Relaxed structures: Tc3W on amorphous ZrO2

The learned potential PET-MAD made the oxide and the electrode by melting and quenching. DFT then relaxed the atoms toward forces of 0.1 eV/Å.

A periodic stack of oxide and electrode (O84Tc62W21Zr42), relaxed in r2SCAN:
209
Lattice="10.5 0 0 0 10.5 0 0 0 25.7697" pbc="T T T"
Zr 4.793 5.348 0.159
Zr 1.952 2.717 0.414
Zr 1.59 8.283 0.368
Zr 9.449 10.484 0.417
Zr 7.283 3.058 0.522
Zr 9.489 5.609 0.59
O 5.626 1.707 1.2
O 0.702 6.607 1.162
O 5.332 9.52 1.191
O 0.412 1.47 1.313
O 3.294 3.977 1.289
O 0.672 4.105 1.296
O 3.373 6.583 1.268
O 3 1.195 1.518
O 8.298 1.436 1.495
O 6.047 6.997 1.547
O 5.911 4.344 1.727
O 0.132 9.332 1.702
O 8.008 9.255 1.675
O 2.617 9.006 2.045
O 8.417 4.21 2.06
O 8.78 6.688 2.282
Zr 6.629 0.145 2.432
Zr 1.988 5.392 2.389
Zr 4.379 7.999 2.488
Zr 1.607 0.144 2.66
Zr 9.966 2.897 2.658
Zr 4.849 3.067 3.048
Zr 7.104 5.731 3.128
Zr 9.143 8.516 3.325
O 6.414 1.768 3.68
O 0.408 4.58 3.666
O 5.17 9.576 3.738
O 1.269 2.015 3.76
O 3.275 4.404 3.789
O 5.317 6.863 3.924
O 2.611 6.985 3.86
O 7.768 9.912 4.119
O 9.176 1.941 4.244
O 0.062 9.864 4.16
O 5.805 4.404 4.31
O 3.923 1.955 4.503
O 7.801 7.361 4.521
O 2.413 10.075 4.545
O 10.371 7.28 4.891
O 8.184 4.817 5.006
Zr 7.536 1.161 5.341
Zr 3.94 5.92 5.269
Zr 1.569 8.363 5.341
Zr 6.202 8.352 5.312
Zr 0.297 1.101 5.423
Zr 2.41 3.296 5.383
Zr 10.127 5.152 5.516
Zr 4.052 0.221 5.607
O 3.944 8.303 5.781
O 1.926 5.322 5.87
O 0.358 3.183 6.096
O 6.072 10.301 6.069
O 2.324 1.405 6.393
O 4.251 4.102 6.411
Zr 6.61 4.43 6.359
O 5.675 6.45 6.424
O 6.59 2.441 6.541
O 9.139 0.828 6.563
Tc 8.991 7.718 6.556
Tc 10.077 9.809 7.55
Tc 3.774 2.376 7.782
Tc 1.842 5.918 7.8
W 4.32 7.907 7.762
Tc 6.8 9.492 8.015
W 1.881 0.367 8.063
Tc 10.062 3.659 8.155
Tc 9.698 6.16 8.24
Tc 1.74 8.353 8.37
Tc 6.377 6.463 8.514
Tc 6.139 1.604 8.583
Tc 8.803 1.203 8.746
Tc 4.332 10.143 8.811
Tc 4.96 4.224 9.067
Tc 8.632 8.407 9.139
Tc 7.905 3.966 9.257
Tc 0.913 1.944 9.623
Tc 2.146 4.366 9.556
W 3.556 6.596 9.92
W 3.475 1.966 10.176
Tc 0.645 7.078 10.218
Tc 10.432 9.892 10.219
Tc 6.088 8.207 10.357
Tc 7.506 0.055 10.549
W 8.246 6.224 10.542
Tc 10.363 4.47 10.636
W 2.578 9.539 10.648
Tc 6.228 2.63 10.845
W 9.284 1.996 11.141
Tc 5.92 5.536 11.109
Tc 5.074 0.157 11.307
Tc 3.933 4.188 11.58
Tc 8.628 8.381 11.769
Tc 1.598 3.162 12.038
Tc 4.194 7.891 12.043
Tc 8.139 4.145 12.195
Tc 1.979 5.935 12.152
Tc 1.28 0.729 12.255
W 0.937 8.412 12.445
Tc 9.869 6.154 12.627
Tc 4.096 1.984 12.882
Tc 9.33 10.442 12.868
Tc 7.253 1.47 13.032
Tc 6.532 9.387 13.042
W 6.981 6.757 13.223
Tc 5.985 3.773 13.429
W 3.436 10.022 13.419
Tc 10.106 3.432 13.67
W 4.389 5.762 13.66
Tc 2.382 4.241 14.186
Tc 2.647 7.588 14.418
W 9.292 8.167 14.422
Tc 0.881 9.825 14.636
W 2.102 1.739 14.817
Tc 8.529 5.4 14.825
Tc 0.617 5.939 14.843
W 5.297 1.019 14.943
Tc 9.808 1.38 14.917
W 5.205 8.201 14.953
Tc 7.615 10.27 15.3
W 7.501 2.914 15.417
Tc 4.535 3.467 15.485
W 6.136 5.484 15.819
Tc 3.165 9.829 16.017
W 10.255 3.894 16.349
W 3.43 6.045 16.332
Tc 7.493 7.743 16.27
Tc 1.254 8.012 16.465
Tc 9.629 9.648 16.702
Tc 2.253 3.432 16.813
Tc 1.052 0.718 17.022
Tc 5.624 9.783 17.073
Tc 8.793 1.669 17.182
W 9.611 6.733 17.23
W 3.728 1.367 17.362
Tc 7.986 4.537 17.446
Tc 6.165 2.077 17.619
Tc 1.379 5.48 17.733
Tc 5.581 7.057 17.743
Tc 3.402 8.092 17.842
Tc 4.876 4.111 17.924
Tc 7.681 10.066 18.225
O 2.263 0.753 18.851
O 9.867 7.024 19.212
O 6.863 1.238 19.402
Zr 1.657 2.71 19.381
O 8.256 4.565 19.736
O 1.63 4.956 19.692
O 2.636 8.068 19.665
O 6.014 7.147 19.814
O 4.355 4.847 19.933
O 10.29 3.044 19.975
O 7.84 9.153 20.062
Zr 8.317 2.488 20.203
Zr 6.332 5.19 20.263
Zr 10.156 5.255 20.409
O 4.541 10.105 20.383
Zr 2.52 9.884 20.491
Zr 5.138 1.568 20.736
Zr 3.051 6.229 20.714
Zr 9.549 8.452 20.752
O 3.019 2.104 20.887
O 0.515 9.876 20.871
O 6.492 3.17 21.112
Zr 6.016 8.719 21.156
O 8.955 6.662 21.636
O 1.107 6.777 21.559
O 6.41 0.229 21.829
O 4.178 7.709 21.846
O 8.759 1.787 22.072
O 0.113 4.391 22.174
O 2.833 4.883 22.281
O 6.178 5.548 22.31
O 9.221 9.52 22.586
O 2.483 9.779 22.591
O 1.023 1.823 22.731
O 4.739 2.233 22.674
Zr 2.813 2.892 22.94
O 6.893 8.126 22.867
O 8.169 4.238 23.034
Zr 0.515 10.414 23.057
Zr 7.722 0.342 23.302
Zr 6.084 3.687 23.294
Zr 1.216 5.76 23.339
Zr 7.918 6.285 23.347
Zr 9.772 3.081 23.555
Zr 3.839 8.435 23.741
O 9.977 5.931 24.339
O 5.326 9.828 24.311
O 9.65 1.092 24.392
O 6.944 2.068 24.418
O 1.371 3.791 24.405
O 4.281 4.187 24.375
O 2.256 7.21 24.389
O 3.039 1.744 24.722
O 5.069 7.151 24.855
O 0.398 9.425 24.925
O 6.64 4.7 25.097
O 7.858 9.85 25.072
O 8.033 6.945 25.359
O 3.058 9.493 25.358
O 9.128 3.616 25.494
Zr 4.358 0.525 25.684
Zr 6.603 8.321 25.673

A periodic stack of oxide and electrode (O84Tc62W21Zr42), relaxed in r2SCAN:
209
Lattice="10.5 0 0 0 10.5 0 0 0 26.6439" pbc="T T T"
Zr 6.179 8.155 0.199
Zr 7.601 1.502 0.348
Zr 3.886 10.465 0.385
O 0.023 5.339 0.507
Zr 3.516 3.339 0.741
O 6.039 0.144 0.973
O 7.055 3.401 1.032
Zr 9.494 6.868 1.057
O 1.652 2.622 1.181
O 5.563 6.339 1.248
O 4.404 8.614 1.18
O 9.627 2.626 1.394
O 2.067 10.295 1.433
O 7.721 8.29 1.636
O 4.169 1.631 1.782
O 1.913 7.464 1.777
O 10.246 10.308 2.039
O 3.495 4.767 2.17
Zr 3.794 6.977 2.312
O 8.543 5.416 2.417
O 7.779 1.167 2.456
Zr 0.75 1.714 2.732
Zr 8.228 3.367 2.82
Zr 8.406 9.686 2.841
O 9.881 7.737 3.032
Zr 1.31 8.853 3.047
Zr 5.594 0.959 3.137
O 3.371 8.555 3.658
O 6.316 2.727 3.799
O 2.192 2.807 3.917
O 6.611 9.882 3.909
O 9.914 2.727 3.951
O 4.81 6.037 4.08
O 1.331 0.285 4.163
Zr 3.217 4.561 4.226
O 2.041 6.063 4.24
Zr 8.774 6.346 4.228
O 4.104 0.594 4.721
O 8.109 4.367 4.698
O 9.156 9.709 4.734
O 7.421 7.484 5.106
O 1.281 8.486 5.233
O 10.11 5.778 5.56
Zr 3.474 9.222 5.558
Zr 2.711 1.85 5.717
O 4.262 3.39 5.714
Zr 6.567 3.222 5.818
Zr 5.574 6.768 5.777
Zr 10.076 3.616 5.85
Zr 7.371 9.72 5.923
Zr 0.242 10.287 6.005
O 5.443 8.855 6.145
O 6.565 1.106 6.187
O 0.634 1.854 6.183
Zr 1.437 6.58 6.23
O 3.525 7.101 6.249
O 1.645 4.351 6.272
O 6.319 5.114 6.552
O 8.423 3.053 6.837
O 2.353 10.438 6.814
O 8.991 0.078 7.043
Tc 4.209 3.026 7.857
W 5.896 1.111 8.087
Tc 1.56 4.301 8.33
Tc 3.655 7.118 8.346
Tc 5.838 8.802 8.284
Tc 1.442 9.048 8.311
Tc 5.924 5.102 8.527
Tc 3.467 0.275 8.737
Tc 7.82 3.045 8.739
Tc 9.571 7.429 8.728
W 9.329 10.033 8.863
Tc 9.831 4.806 9.371
W 1.369 6.537 9.562
Tc 3.708 4.969 9.688
W 2.594 2.458 9.756
Tc 7.576 6.039 9.846
Tc 5.547 2.793 10.05
Tc 1.167 0.266 10.199
Tc 7.645 0.942 10.17
W 10.227 2.454 10.258
Tc 5.279 7.324 10.37
W 2.926 8.652 10.429
Tc 5.479 10.02 10.351
Tc 7.783 8.626 10.544
Tc 10.459 8.583 10.738
Tc 8.066 3.425 11.337
Tc 1.13 4.583 11.43
Tc 3.611 0.702 11.635
W 5.97 4.858 11.67
W 9.114 5.911 11.91
W 9.399 0.429 12.011
Tc 3.668 3.407 11.979
W 3.685 6.176 12.033
Tc 6.028 1.784 12.263
Tc 1.428 1.948 12.341
W 1.29 7.117 12.44
Tc 6.749 7.26 12.668
Tc 4.546 8.942 12.683
Tc 1.554 9.715 12.714
Tc 6.971 9.906 12.684
Tc 9.359 8.276 13.041
Tc 10.024 3.222 13.202
W 7.631 4.635 13.798
W 2.353 4.703 13.895
Tc 8.019 1.851 14.03
W 5.237 3.375 14.1
Tc 10.403 5.649 14.214
Tc 5.163 6.059 14.332
Tc 0.21 0.676 14.395
Tc 3.003 2.07 14.353
W 3.078 7.554 14.467
W 5.463 0.618 14.626
Tc 3.017 10.116 14.722
W 8.049 7.017 14.945
W 8.294 9.814 14.93
Tc 0.54 8.349 15.145
Tc 5.682 8.583 15.121
Tc 1.054 3.139 15.714
Tc 8.955 3.866 15.875
Tc 2.01 5.986 16.111
Tc 3.803 3.943 16.206
Tc 6.434 2.576 16.28
Tc 6.609 5.14 16.274
W 1.308 0.705 16.634
Tc 9.237 1.367 16.599
W 9.833 6.273 16.886
Tc 2.886 8.891 16.85
Tc 6.653 10.382 16.939
Tc 4.006 1.209 16.994
Tc 4.575 6.796 17.023
W 9.625 9.317 17.095
Tc 7.217 7.779 17.291
Tc 0.205 4.003 17.9
Tc 1.257 7.477 17.991
Tc 4.938 8.985 18.133
Tc 2.65 2.959 18.18
Tc 8.086 2.819 18.254
Tc 5.287 4.059 18.262
Tc 8.012 5.188 18.413
Tc 3.001 5.494 18.485
Tc 5.66 1.574 18.673
Tc 9.171 7.768 18.926
Tc 5.974 6.346 19.165
Zr 8.151 0.031 19.663
O 0.959 3.187 19.767
O 2.122 6.858 19.806
O 4.018 9.117 20.054
O 8.356 2.162 20.21
O 5.355 3.078 20.229
O 6.206 0.467 20.396
Zr 0.776 5.308 20.422
O 7.859 8.695 20.355
O 10.005 6.807 20.63
O 10.082 0.208 20.708
O 3.097 1.741 21.086
Zr 10.222 2.306 21.087
Zr 7.135 3.638 21.067
O 5.678 6.713 21.11
Zr 3.683 7.405 21.101
Zr 4.409 0.201 21.327
Zr 3.677 3.566 21.424
Zr 8.269 7.196 21.612
O 10.009 4.245 21.739
O 2.262 5.028 21.896
O 7.605 5.3 22.199
O 2.054 8.23 22.197
Zr 0.605 9.743 22.255
O 5.418 4.02 22.546
O 9.621 8.495 22.469
O 4.736 9.036 22.611
O 0.453 1.495 22.85
O 8.358 2.626 22.754
O 2.594 10.431 23.019
O 5.229 1.107 23.065
O 3.957 6.551 23.187
O 7.073 7.893 23.247
Zr 5.939 6.125 23.425
O 8.148 10.372 23.435
O 3.258 3.189 23.563
Zr 8.998 4.484 23.691
O 9.188 6.462 23.862
Zr 6.243 9.9 23.908
Zr 3.146 8.561 24.075
Zr 9.284 1.305 24.231
Zr 2.246 5.238 24.158
Zr 2.332 1.45 24.265
Zr 5.397 2.815 24.343
O 0.459 4.377 24.311
O 0.061 9.855 24.306
Zr 9.004 8.367 24.489
O 6.901 4.502 24.558
O 2.05 7.077 24.826
O 6.71 1.475 25.153
O 5.644 6.711 25.336
O 4.807 9.353 25.323
O 9.023 3.083 25.365
O 0.76 1.599 25.489
O 7.371 9.081 25.502
O 2.377 9.969 25.553
O 3.839 1.667 25.686
O 4.92 3.964 26.016
O 2.325 4.217 25.955
O 9.11 0.474 26.205
Zr 0.31 3.558 26.442
O 7.986 6.527 26.42
O 10.126 8.345 26.388
Zr 0.527 10.139 26.539
Zr 6.545 5.125 26.601

A periodic stack of oxide and electrode (O84Tc62W21Zr42), relaxed in r2SCAN:
209
Lattice="10.5 0 0 0 10.5 0 0 0 26.3446" pbc="T T T"
O 4.116 3.138 0.075
Zr 8.283 9.408 0.085
O 4.594 10.203 0.058
Zr 6.527 6.279 0.234
Zr 8.05 2.491 0.264
Zr 2.026 5.588 0.295
O 0.806 0.955 0.6
O 4.565 6.78 0.689
O 6.136 1.657 0.81
Zr 2.282 2.353 0.905
O 8.467 0.667 1.142
O 6.759 4.283 1.067
O 2.312 7.567 1.173
O 8.259 6.612 1.31
O 6.713 8.989 1.399
O 0.451 5.905 1.628
O 9.388 2.883 1.796
O 9.526 8.996 1.808
Zr 5.193 3.312 1.867
O 3.807 1.395 2.046
O 2.657 4.24 2.009
Zr 9.238 4.882 2.119
Zr 5.715 0.132 2.308
Zr 10.133 0.809 2.378
Zr 0.718 7.868 2.534
O 4.074 9.261 2.576
O 6.134 6.713 2.734
Zr 4.079 7.313 2.737
O 1.39 1.974 2.875
Zr 7.819 7.972 2.919
O 1.129 9.879 3.055
O 6.143 2.047 3.214
O 7.307 9.906 3.635
Zr 2.801 0.474 3.694
O 4.967 4.288 3.659
O 9.696 7.124 3.683
O 10.463 4.279 3.808
O 7.91 4.626 3.753
O 2.247 7.269 3.798
Zr 1.916 3.82 4.023
O 9.404 1.39 4.214
O 4.828 0.294 4.43
O 3.188 2.336 4.613
Zr 6.314 5.692 4.659
O 4.608 6.929 4.723
O 7.468 7.414 4.902
Zr 5.259 2.585 4.986
Zr 9.083 3.432 5.157
Zr 8.086 0.164 5.323
O 2.567 5.009 5.464
O 2.528 9.967 5.548
O 7.38 2.113 5.689
Zr 9.354 7.206 5.787
O 9.552 9.357 5.794
Zr 2.857 6.869 5.857
O 0.44 3.03 6.069
O 5.895 4.276 6.072
O 0.9 7.577 6.125
O 8.718 5.289 6.195
Zr 4.583 9.976 6.394
O 6.598 9.945 6.57
O 4.582 1.554 6.691
Zr 0.895 9.723 6.805
O 4.317 8.015 7.102
Tc 8.031 2.021 7.709
W 0.332 2.729 7.944
Tc 6.6 4.273 8.013
Tc 8.697 5.933 8.24
Tc 0.866 7.117 8.173
W 4.082 1.84 8.495
Tc 3.009 8.796 8.638
Tc 6.959 10.019 8.618
Tc 8.689 8.268 8.832
W 5.319 7.409 8.923
Tc 9.713 0.755 9.056
Tc 1.887 0.809 9.248
Tc 2.42 3.58 9.285
Tc 0.233 5.048 9.304
Tc 8.637 3.557 9.52
Tc 2.947 6.185 9.557
Tc 4.938 4.232 9.65
W 6.59 1.845 9.767
Tc 0.561 8.917 9.77
Tc 4.755 10.258 9.906
Tc 7.138 5.655 10.326
Tc 6.653 8.344 10.811
Tc 9.056 7.074 11.047
Tc 8.829 9.872 11.015
W 2.964 8.493 11.149
W 3.983 2.07 11.24
Tc 0.993 3.134 11.23
W 1.198 6.201 11.333
Tc 4.94 6.288 11.359
Tc 0.917 0.634 11.541
Tc 8.831 1.914 11.477
W 9.284 4.527 11.934
W 6.469 0.405 12.004
W 6.413 3.644 11.958
W 3.266 4.478 12.08
Tc 0.201 8.606 12.33
Tc 3.903 10.481 12.728
W 5.285 8.236 12.996
Tc 7.36 6.087 13.155
Tc 2.559 7.165 13.359
Tc 7.984 8.491 13.412
Tc 9.352 0.054 13.507
Tc 2.353 2.104 13.532
W 10.359 2.409 13.629
Tc 10.14 6.563 13.645
Tc 4.918 2.4 13.741
Tc 1.343 4.588 13.731
Tc 1.684 9.989 13.733
Tc 7.55 1.854 13.895
Tc 4.808 5.49 13.931
Tc 5.878 10.284 14.548
Tc 9.112 4.431 14.554
Tc 6.707 4.149 14.938
Tc 3.752 8.797 15.062
Tc 3.363 3.799 15.263
W 0.76 8.164 15.273
Tc 6.075 7.541 15.468
Tc 0.461 0.458 15.674
Tc 3.347 0.904 15.721
Tc 8.695 7.183 15.707
Tc 3.074 6.484 15.843
W 8.123 9.788 15.836
Tc 8.843 2.047 15.998
Tc 1.096 2.944 16.143
W 0.733 5.589 16.215
W 5.981 1.769 16.286
Tc 5.097 4.942 16.854
W 9.192 4.31 17.138
W 2.374 9.34 17.173
Tc 5.303 9.882 17.199
Tc 7.237 6.165 17.482
Tc 10.13 8.975 17.487
Tc 3.954 2.461 17.618
Tc 6.966 3.553 17.743
W 4.584 7.304 17.7
Tc 9.109 0.695 17.95
Tc 2.553 4.634 17.864
Tc 7.405 8.496 18.022
Tc 1.233 1.255 18.055
W 9.707 6.573 18.346
Tc 1.677 7.288 18.292
Tc 0.326 3.35 18.766
Tc 3.34 0.272 18.884
Zr 6.152 1.312 19.333
O 4.981 6.767 19.625
O 6.874 3.311 19.684
O 8.17 1.022 19.8
O 3.042 4.768 19.937
Zr 5.037 4.649 20.02
O 7.707 8.434 20.238
O 4.643 2.544 20.256
O 9.697 6.149 20.273
O 1.673 7.283 20.316
Zr 5.602 8.444 20.585
O 0.394 10.22 20.554
Zr 1.242 5.263 20.685
O 5.415 10.475 20.7
O 2.863 0.303 20.938
O 0.027 3.497 20.921
Zr 8.438 3.099 21.034
Zr 8.963 9.946 21.021
Zr 1.919 9.004 21.439
O 7.39 4.96 21.53
Zr 0.991 1.56 21.59
Zr 8.373 6.772 21.726
O 3.903 8.232 21.731
O 9.376 1.345 22.016
Zr 4.443 1.451 21.985
O 6.684 2.221 22.109
O 2.694 2.479 22.167
O 4.817 5.156 22.15
O 9.742 8.351 22.197
O 6.522 7.624 22.364
O 2.01 5.059 22.614
O 7.605 10.034 22.637
O 1.195 10.476 22.973
Zr 3.588 6.547 23.093
O 1.826 7.693 23.053
O 8.542 3.534 23.222
Zr 6.361 4.138 23.325
O 9.432 6.107 23.359
O 4.965 0.227 23.604
Zr 7.955 1.325 23.612
O 0.725 2.686 23.658
O 4.599 2.883 23.681
Zr 6.216 9.009 23.9
Zr 2.635 3.519 24.009
Zr 0.123 7.786 24.067
O 4.449 7.956 24.428
Zr 10.031 4.353 24.464
O 6.774 2.589 24.837
O 6.348 5.408 24.78
O 3.193 5.463 24.843
Zr 0.804 0.597 24.888
O 9.782 9.395 25.017
O 7.085 0.039 25.126
O 9.341 1.663 25.111
O 2.692 1.535 25.18
O 0.585 6.217 25.271
O 7.221 7.921 25.341
O 1.808 9.227 25.309
Zr 4.985 1.463 25.369
O 1.372 3.778 25.893
O 9 4.351 26.088
Zr 3.49 8.639 26.092

A periodic stack of oxide and electrode (O84Tc62W21Zr42), relaxed in r2SCAN:
209
Lattice="10.5 0 0 0 10.5 0 0 0 26.2855" pbc="T T T"
O 4.669 2.375 0.107
Zr 7.239 5.529 0.263
Zr 8.989 8.925 0.294
Zr 3.731 7.259 0.405
O 2.731 0.303 0.656
Zr 10.03 3.776 0.711
O 4.963 8.954 0.698
O 8.658 2.125 0.878
O 1.296 2.531 0.926
O 5.314 6.094 0.945
O 7.561 7.495 0.966
O 2.024 8.167 1.074
Zr 6.567 2.169 1.212
O 0.083 10.333 1.228
O 0.98 4.926 1.423
O 10.01 7.707 1.53
O 6.506 4.126 1.736
O 5.342 0.759 1.907
O 8.658 5.166 1.875
O 8.008 9.969 1.909
O 3.417 3.878 2.009
Zr 1.979 9.857 2.331
Zr 1.144 6.647 2.359
Zr 6.074 9.44 2.389
O 3.383 6.74 2.553
Zr 9.497 1.022 2.704
Zr 4.792 5.091 2.726
O 9.985 3.081 2.869
Zr 8.448 7.17 2.905
O 7.565 1.932 3.247
Zr 1.717 3.16 3.198
O 1.059 0.892 3.356
Zr 7.984 4.005 3.493
O 6.393 7.808 3.526
O 3.778 9.568 3.467
O 10.202 6.528 3.711
O 1.477 8.345 3.829
O 5.92 3.893 4.021
O 3.401 2.24 4.071
O 1.8 5.002 4.058
O 8.779 8.601 4.339
O 7.838 5.779 4.401
O 6.237 10.36 4.409
O 4.378 5.767 4.647
Zr 3.384 7.539 4.562
O 9.371 0.88 4.786
Zr 4.156 0.668 4.883
O 1.082 2.903 5.282
Zr 7.506 1.425 5.407
Zr 10.41 7.766 5.383
Zr 6.878 8.603 5.497
O 8.271 3.388 5.603
Zr 5 4.118 5.829
O 4.825 8.275 5.75
O 5.449 2.022 5.911
O 2.551 0.336 6.039
Zr 0.598 1.086 6.046
O 10.257 5.846 6.046
O 2.016 7.01 6.084
Zr 1.408 4.713 6.157
O 0.124 9.553 6.373
Zr 8.334 5.362 6.501
O 8.326 7.528 6.551
O 6.291 5.223 6.743
O 7.375 10.308 6.659
O 3.333 4.642 6.883
Tc 4.621 7.981 7.829
Tc 4.832 2.065 7.931
Tc 9.159 3.106 7.899
W 2.148 7.388 8.119
Tc 2.885 0.122 8.157
Tc 5.761 10.085 8.209
W 0.617 9.403 8.271
Tc 8.376 0.157 8.477
Tc 8.016 7.989 8.515
Tc 6.46 4.373 8.666
W 3.388 5.263 8.877
W 10.486 1.453 9.149
W 0.524 4.329 9.188
Tc 6.853 1.835 9.368
W 2.478 2.361 9.467
W 8.506 5.647 9.466
Tc 10.463 7.24 9.642
W 5.996 6.901 9.669
W 3.994 8.696 10.206
Tc 4.515 0.772 10.276
W 4.707 3.552 10.328
Tc 8.571 3.356 10.411
Tc 6.866 9.687 10.448
Tc 9.589 9.446 10.518
Tc 1.74 10.481 10.601
Tc 2.041 6.971 10.843
Tc 2.311 4.377 11.269
Tc 8.17 7.451 11.266
Tc 4.315 6.18 11.537
W 8.734 1.076 11.634
Tc 0.509 2.39 11.617
Tc 6.684 4.972 11.596
Tc 10.349 5.253 11.576
Tc 6.389 2.379 11.912
Tc 2.975 1.706 12.303
Tc 5.822 7.978 12.414
Tc 0.1 7.748 12.491
Tc 2.778 8.856 12.624
W 5.362 10.424 12.602
Tc 8.87 3.726 12.997
Tc 4.37 3.92 12.952
W 0.544 10.256 12.954
Tc 8.203 9.367 13.056
Tc 7.964 6.39 13.431
Tc 2.554 6.049 13.513
W 1.306 3.762 13.793
Tc 7.3 1.214 13.921
Tc 5.283 6.15 14.161
Tc 6.74 4.037 14.302
Tc 10.29 5.932 14.254
W 9.914 1.801 14.398
Tc 4.934 1.768 14.552
Tc 4.298 9.292 14.624
W 2.534 1.016 14.734
W 1.586 8.102 14.861
Tc 9.409 8.315 15.01
Tc 6.583 8.451 15.065
Tc 3.632 3.869 15.307
Tc 9.479 4.067 15.65
Tc 0.496 10.418 15.789
Tc 8.338 0.045 15.851
Tc 7.588 6.152 15.957
Tc 3.894 6.805 16.037
Tc 1.64 5.438 16.08
Tc 7.271 2.49 16.347
Tc 1.396 2.832 16.463
Tc 5.715 0.382 16.674
Tc 5.646 4.578 16.727
Tc 2.704 9.563 16.701
W 10.034 6.707 16.933
Tc 3.564 1.821 17.178
W 9.553 1.872 17.313
Tc 7.651 8.705 17.431
Tc 4.822 8.826 17.669
W 1.971 7.43 17.838
Tc 10.047 9.356 17.816
Tc 7.964 4.424 17.91
Tc 3.384 4.958 17.893
Tc 5.883 6.726 17.967
W 0.093 4.343 18.096
Tc 5.643 2.5 18.277
Tc 7.73 0.589 18.441
Tc 8.532 6.932 18.824
O 2.756 1.734 19.404
O 0.311 9.795 19.598
O 4.564 9.005 19.7
O 7.714 5.252 19.762
O 1.957 7.453 19.813
O 3.568 5.081 20.031
O 0.432 4.303 20.069
O 5.767 6.792 20.059
Zr 4.12 0.479 20.211
Zr 5.686 4.652 20.208
Zr 2.252 3.442 20.319
O 8.041 0.076 20.418
O 5.232 2.526 20.447
Zr 0.05 7.873 20.506
Zr 6.582 8.859 20.595
Zr 10.022 0.705 20.804
O 8.847 2.516 20.787
Zr 3.803 7.125 20.76
Zr 9.111 4.575 21.058
O 5.787 0.157 21.359
Zr 7.046 1.796 21.498
O 0.886 2.038 21.64
O 2.925 10.323 21.648
O 7 4.093 21.779
O 9.874 6.447 21.966
O 10.263 9.379 21.96
O 4.918 8.284 22.123
O 2.406 4.085 22.295
O 4.784 5.532 22.337
O 7.483 8.402 22.416
O 2.486 7.298 22.456
O 8.604 0.857 22.922
O 9.529 4.096 23.051
Zr 3.051 9.201 23.244
Zr 0.907 3.139 23.341
O 6.554 2.259 23.443
Zr 8.977 9.372 23.494
Zr 6.077 4.271 23.671
Zr 3.148 5.655 23.691
Zr 6.004 8.062 23.905
Zr 9.936 5.992 23.998
O 1.165 5.119 24.209
O 4.702 9.893 24.295
O 4.281 4.1 24.467
O 6.719 6.138 24.514
O 1.705 10.036 24.453
O 4.044 7.438 24.594
O 9.835 7.908 24.72
Zr 8.13 1.808 24.793
O 2.176 2.306 24.755
O 7.437 8.956 24.949
O 10.158 2.541 25.092
O 9.465 0.05 25.227
O 7.139 3.636 25.48
O 9.215 5.238 25.72
Zr 0.946 0.841 25.789
O 6.702 0.87 25.882
O 2.923 5.567 25.926
Zr 4.622 0.327 26.086
Zr 3.057 3.529 26.245
